Relaxed structures: Fm-3m NaCl(110) on Fd-3m CoAl2O4(110)

2 cells of NaCl(110) on 1 of CoAl2O4(110), with [001] along [1-10]; the film is strained by +2.8% and +2.8% in the plane and −1.9% along its normal. The learned potential PET-MAD placed the film on the substrate, for up to three pairs of terminations. DFT then relaxed up to 6 Å on each side of the interface, with the rest of the substrate held and the rest of the film rigid, and the same atoms of each slab alone.

The interface (28 Al, 20 Cl, 14 Co, 20 Na and 56 O atoms), relaxed in r2SCAN+rVV10:
138
Lattice="5.7049 0 0 0 8.0679 0 0 0 53.76" pbc="T T F"
O 2.859 3.457 7.3
Al 2.854 5.051 7.826
O 2.854 6.868 7.78
Co 2.853 2.072 8.603
O 1.371 0.87 9.051
O 4.334 0.868 9.052
O 1.527 5.236 9.055
O 4.176 5.238 9.058
Al 1.568 7.185 9.122
Al 4.139 7.184 9.125
Co 5.703 4.154 9.187
O 0.001 7.143 10.112
Al 0 1.057 10.251
O 2.852 6.906 10.402
Al 2.852 5.024 10.519
O 0 2.91 10.557
O 2.853 3.168 10.556
O 1.244 1.122 11.837
O 4.46 1.121 11.836
Al 1.44 2.994 11.829
Al 4.265 2.995 11.829
Co 0 6.098 11.824
Co 2.852 0.091 11.903
O 1.56 4.929 11.863
O 4.144 4.93 11.864
O 0 2.91 13.098
O 2.852 3.141 13.098
Al 0 1.008 13.261
Al 2.852 5.042 13.261
O 2.852 6.944 13.425
O 0 7.175 13.425
O 1.263 0.893 14.688
O 4.442 0.893 14.688
Co 2.852 2.017 14.688
Co 0 4.034 14.688
O 1.59 5.158 14.688
O 4.115 5.158 14.688
Al 1.426 7.059 14.688
Al 4.279 7.059 14.688
O 2.852 6.944 15.95
O 0 7.175 15.95
Al 0 1.008 16.114
Al 2.852 5.042 16.114
O 0 2.91 16.277
O 2.852 3.141 16.277
Co 2.852 0 17.54
O 1.263 1.124 17.54
O 4.442 1.124 17.54
Al 1.426 3.025 17.54
Al 4.279 3.025 17.54
O 1.59 4.927 17.54
O 4.115 4.927 17.54
Co 0 6.051 17.54
O 0 2.91 18.803
O 2.852 3.141 18.803
Al 0 1.008 18.966
Al 2.852 5.042 18.966
O 2.852 6.944 19.13
O 0 7.175 19.13
O 1.263 0.893 20.392
O 4.442 0.893 20.392
Co 2.852 2.017 20.392
Co 0 4.034 20.392
O 1.59 5.158 20.392
O 4.115 5.158 20.392
Al 1.426 7.059 20.392
Al 4.279 7.059 20.392
O 2.852 6.944 21.655
O 0 7.175 21.655
Al 0 1.008 21.819
Al 2.852 5.042 21.819
O 0 2.91 21.982
O 2.852 3.141 21.982
Co 2.853 0.096 23.171
O 1.569 4.924 23.197
O 4.135 4.924 23.199
O 1.238 1.135 23.258
O 4.467 1.137 23.257
Al 1.424 3.01 23.257
Al 4.281 3.011 23.257
Co 5.704 6.076 23.264
O 2.852 3.161 24.508
Al 2.851 5.029 24.537
O 0.002 2.946 24.582
O 2.853 6.907 24.678
Al 5.701 1.068 24.819
O 5.696 7.152 24.94
Al 1.535 7.141 25.927
Al 4.159 7.147 25.94
O 1.362 0.832 26.028
O 4.327 0.841 26.02
O 1.513 5.215 25.953
O 4.181 5.2 25.964
Co 2.845 2.062 26.244
Co 0.006 3.989 26.246
Al 2.849 5.006 27.145
O 2.842 6.817 27.288
O 2.735 3.389 27.629
Cl 5.517 3.878 28.69
Cl 5.612 7.673 29.073
Na 2.734 7.833 29.189
Na 2.234 3.352 29.654
Na 5.501 5.658 30.833
Na 5.467 1.417 31.014
Cl 2.679 5.58 31.027
Cl 2.674 1.433 31.273
Cl 5.563 3.527 32.859
Na 2.719 3.55 33.033
Na 2.661 7.472 33.04
Cl 5.519 7.514 33.009
Cl 2.691 1.477 34.93
Na 5.543 1.477 34.93
Cl 2.691 5.511 34.93
Na 5.543 5.511 34.93
Na 2.691 3.494 36.855
Cl 5.543 3.494 36.855
Na 2.691 7.528 36.855
Cl 5.543 7.528 36.855
Cl 2.691 1.477 38.781
Na 5.543 1.477 38.781
Cl 2.691 5.511 38.781
Na 5.543 5.511 38.781
Na 2.691 3.494 40.707
Cl 5.543 3.494 40.707
Na 2.691 7.528 40.707
Cl 5.543 7.528 40.707
Cl 2.692 1.476 42.644
Na 5.54 1.477 42.601
Cl 2.692 5.51 42.644
Na 5.54 5.511 42.601
Cl 5.545 3.495 44.547
Cl 5.545 7.529 44.547
Na 2.699 3.497 44.635
Na 2.699 7.53 44.635
Na 5.546 1.476 46.301
Na 5.546 5.51 46.301
Cl 2.695 1.477 46.489
Cl 2.695 5.511 46.489

The strained slab of Fm-3m NaCl(110) alone (20 Cl and 20 Na atoms), relaxed in r2SCAN+rVV10:
40
Lattice="5.7049 0 0 0 8.0679 0 0 0 30.72" pbc="T T F"
Cl 5.537 3.487 6.688
Cl 5.545 7.523 6.686
Na 2.664 3.489 6.875
Na 2.682 7.523 6.875
Na 5.54 1.472 8.538
Na 5.542 5.505 8.535
Cl 2.687 1.474 8.634
Cl 2.687 5.508 8.634
Cl 5.541 3.49 10.54
Cl 5.539 7.523 10.54
Na 2.694 3.491 10.58
Na 2.686 7.524 10.582
Cl 2.689 1.473 12.475
Na 5.542 1.473 12.475
Cl 2.689 5.507 12.475
Na 5.542 5.507 12.475
Na 2.689 3.49 14.4
Cl 5.542 3.49 14.4
Na 2.689 7.524 14.4
Cl 5.542 7.524 14.4
Cl 2.689 1.473 16.326
Na 5.542 1.473 16.326
Cl 2.689 5.507 16.326
Na 5.542 5.507 16.326
Na 2.689 3.49 18.251
Cl 5.542 3.49 18.251
Na 2.689 7.524 18.251
Cl 5.542 7.524 18.251
Na 5.538 1.474 20.146
Na 5.538 5.508 20.146
Cl 2.69 1.473 20.189
Cl 2.69 5.507 20.189
Cl 5.543 3.491 22.092
Cl 5.543 7.525 22.092
Na 2.697 3.493 22.18
Na 2.697 7.527 22.18
Na 5.544 1.472 23.845
Na 5.544 5.506 23.845
Cl 2.693 1.474 24.034
Cl 2.693 5.508 24.034
